Relaxed structures: AgInSiSe4

In AgInSiSe4, every In atom was replaced by Sc, Tl or Bi. Each began in the structure of AgInSiSe4, and the atoms and the lattice relaxed within its symmetry.

AgInSiSe4 (I-4), relaxed in PBEsol (VASP):
{"group": "I-4", "cell": {"a": 5.674, "c": 10.82}, "sites": [["Ag", "2a", 0, 0, 0], ["In", "2d", 0, 0.5, 0.75], ["Se", "8g", 0.1935, 0.2571, 0.3707], ["Si", "2b", 0, 0, 0.5]]}

AgInSiSe4 (I-4), relaxed in WC (Quantum ESPRESSO):
{"group": "I-4", "cell": {"a": 5.671, "c": 10.803}, "sites": [["Ag", "2a", 0, 0, 0], ["In", "2d", 0, 0.5, 0.75], ["Se", "8g", 0.1926, 0.2578, 0.3702], ["Si", "2b", 0, 0, 0.5]]}

AgInSiSe4 (I-4), relaxed in MS2 (VASP):
{"group": "I-4", "cell": {"a": 5.756, "c": 10.831}, "sites": [["Ag", "2a", 0, 0, 0], ["In", "2d", 0, 0.5, 0.75], ["Se", "8g", 0.1969, 0.2481, 0.3726], ["Si", "2b", 0, 0, 0.5]]}

AgInSiSe4 (I-4), relaxed in r2SCAN-L (VASP):
{"group": "I-4", "cell": {"a": 5.831, "c": 10.773}, "sites": [["Ag", "2a", 0, 0, 0], ["In", "2d", 0, 0.5, 0.75], ["Se", "8g", 0.1954, 0.2459, 0.3718], ["Si", "2b", 0, 0, 0.5]]}

AgInSiSe4 (I-4), relaxed in PBE0 (VASP):
{"group": "I-4", "cell": {"a": 5.822, "c": 10.805}, "sites": [["Ag", "2a", 0, 0, 0], ["In", "2d", 0, 0.5, 0.75], ["Se", "8g", 0.1991, 0.242, 0.3729], ["Si", "2b", 0, 0, 0.5]]}

AgInSiSe4 (I-4), relaxed in HSE06 (VASP):
{"group": "I-4", "cell": {"a": 5.829, "c": 10.819}, "sites": [["Ag", "2a", 0, 0, 0], ["In", "2d", 0, 0.5, 0.75], ["Se", "8g", 0.1995, 0.2417, 0.3732], ["Si", "2b", 0, 0, 0.5]]}

AgScSiSe4 (I-4), relaxed in PBEsol (VASP):
{"group": "I-4", "cell": {"a": 5.672, "c": 10.79}, "sites": [["Ag", "2a", 0, 0, 0], ["Sc", "2d", 0, 0.5, 0.75], ["Se", "8g", 0.1968, 0.2518, 0.3699], ["Si", "2b", 0, 0, 0.5]]}

AgScSiSe4 (I-4), relaxed in r2SCAN-L (VASP):
{"group": "I-4", "cell": {"a": 5.808, "c": 10.848}, "sites": [["Ag", "2a", 0, 0, 0], ["Sc", "2d", 0, 0.5, 0.75], ["Se", "8g", 0.1997, 0.24, 0.3713], ["Si", "2b", 0, 0, 0.5]]}

AgScSiSe4 (I-4), relaxed in PBE0 (VASP):
{"group": "I-4", "cell": {"a": 5.801, "c": 10.933}, "sites": [["Ag", "2a", 0, 0, 0], ["Sc", "2d", 0, 0.5, 0.75], ["Se", "8g", 0.2015, 0.2377, 0.3731], ["Si", "2b", 0, 0, 0.5]]}

AgScSiSe4 (I-4), relaxed in HSE06 (VASP):
{"group": "I-4", "cell": {"a": 5.805, "c": 10.952}, "sites": [["Ag", "2a", 0, 0, 0], ["Sc", "2d", 0, 0.5, 0.75], ["Se", "8g", 0.2019, 0.2372, 0.3733], ["Si", "2b", 0, 0, 0.5]]}

AgTlSiSe4 (I-4), relaxed in PBEsol (VASP):
{"group": "I-4", "cell": {"a": 5.654, "c": 11.059}, "sites": [["Ag", "2a", 0, 0, 0], ["Se", "8g", 0.1848, 0.2655, 0.3739], ["Si", "2b", 0, 0, 0.5], ["Tl", "2d", 0, 0.5, 0.75]]}

AgTlSiSe4 (I-4), relaxed in r2SCAN-L (VASP):
{"group": "I-4", "cell": {"a": 5.815, "c": 11.053}, "sites": [["Ag", "2a", 0, 0, 0], ["Se", "8g", 0.1856, 0.2548, 0.3755], ["Si", "2b", 0, 0, 0.5], ["Tl", "2d", 0, 0.5, 0.75]]}

AgTlSiSe4 (I-4), relaxed in PBE0 (VASP):
{"group": "I-4", "cell": {"a": 5.812, "c": 11.006}, "sites": [["Ag", "2a", 0, 0, 0], ["Se", "8g", 0.1924, 0.2484, 0.3755], ["Si", "2b", 0, 0, 0.5], ["Tl", "2d", 0, 0.5, 0.75]]}

AgTlSiSe4 (I-4), relaxed in HSE06 (VASP):
{"group": "I-4", "cell": {"a": 5.817, "c": 11.029}, "sites": [["Ag", "2a", 0, 0, 0], ["Se", "8g", 0.1927, 0.2481, 0.3758], ["Si", "2b", 0, 0, 0.5], ["Tl", "2d", 0, 0.5, 0.75]]}

AgBiSiSe4 (I-4), relaxed in PBEsol (VASP):
{"group": "I-4", "cell": {"a": 5.723, "c": 11.303}, "sites": [["Ag", "2a", 0, 0, 0], ["Bi", "2d", 0, 0.5, 0.75], ["Se", "8g", 0.1733, 0.2722, 0.379], ["Si", "2b", 0, 0, 0.5]]}

AgBiSiSe4 (I-4), relaxed in WC (Quantum ESPRESSO):
{"group": "I-4", "cell": {"a": 5.725, "c": 11.265}, "sites": [["Ag", "2a", 0, 0, 0], ["Bi", "2d", 0, 0.5, 0.75], ["Se", "8g", 0.1723, 0.273, 0.3785], ["Si", "2b", 0, 0, 0.5]]}

AgBiSiSe4 (I-4), relaxed in MS2 (VASP):
{"group": "I-4", "cell": {"a": 5.794, "c": 11.404}, "sites": [["Ag", "2a", 0, 0, 0], ["Bi", "2d", 0, 0.5, 0.75], ["Se", "8g", 0.1766, 0.263, 0.3808], ["Si", "2b", 0, 0, 0.5]]}

AgBiSiSe4 (I-4), relaxed in r2SCAN-L (VASP):
{"group": "I-4", "cell": {"a": 5.866, "c": 11.351}, "sites": [["Ag", "2a", 0, 0, 0], ["Bi", "2d", 0, 0.5, 0.75], ["Se", "8g", 0.175, 0.2607, 0.3799], ["Si", "2b", 0, 0, 0.5]]}

AgBiSiSe4 (I-4), relaxed in PBE0 (VASP):
{"group": "I-4", "cell": {"a": 5.843, "c": 11.5}, "sites": [["Ag", "2a", 0, 0, 0], ["Bi", "2d", 0, 0.5, 0.75], ["Se", "8g", 0.1792, 0.2568, 0.3815], ["Si", "2b", 0, 0, 0.5]]}

AgBiSiSe4 (I-4), relaxed in HSE06 (VASP):
{"group": "I-4", "cell": {"a": 5.847, "c": 11.526}, "sites": [["Ag", "2a", 0, 0, 0], ["Bi", "2d", 0, 0.5, 0.75], ["Se", "8g", 0.1797, 0.2564, 0.3817], ["Si", "2b", 0, 0, 0.5]]}

AgBiSiSe4 (I-4), held on the lattice of AgInSiSe4, relaxed in r2SCAN (VASP):
{"group": "I-4", "cell": {"a": 5.807, "c": 10.81}, "sites": [["Ag", "2a", 0, 0, 0], ["Bi", "2d", 0, 0.5, 0.75], ["Se", "8g", 0.1707, 0.2683, 0.3771], ["Si", "2b", 0, 0, 0.5]]}

AgBiSiSe4 (I-4), held on the lattice of AgInSiSe4, relaxed in PBEsol (VASP):
{"group": "I-4", "cell": {"a": 5.674, "c": 10.82}, "sites": [["Ag", "2a", 0, 0, 0], ["Bi", "2d", 0, 0.5, 0.75], ["Se", "8g", 0.1672, 0.2794, 0.3754], ["Si", "2b", 0, 0, 0.5]]}

AgBiSiSe4 (I-4), held on the lattice of AgInSiSe4, relaxed in r2SCAN-L (VASP):
{"group": "I-4", "cell": {"a": 5.831, "c": 10.772}, "sites": [["Ag", "2a", 0, 0, 0], ["Bi", "2d", 0, 0.5, 0.75], ["Se", "8g", 0.1689, 0.2679, 0.3761], ["Si", "2b", 0, 0, 0.5]]}

AgBiSiSe4 (I-4), held on the lattice of AgInSiSe4, relaxed in PBE0 (VASP):
{"group": "I-4", "cell": {"a": 5.822, "c": 10.804}, "sites": [["Ag", "2a", 0, 0, 0], ["Bi", "2d", 0, 0.5, 0.75], ["Se", "8g", 0.1714, 0.2653, 0.3768], ["Si", "2b", 0, 0, 0.5]]}

AgBiSiSe4 (I-4), held on the lattice of AgInSiSe4, relaxed in HSE06 (VASP):
{"group": "I-4", "cell": {"a": 5.828, "c": 10.818}, "sites": [["Ag", "2a", 0, 0, 0], ["Bi", "2d", 0, 0.5, 0.75], ["Se", "8g", 0.1717, 0.265, 0.377], ["Si", "2b", 0, 0, 0.5]]}
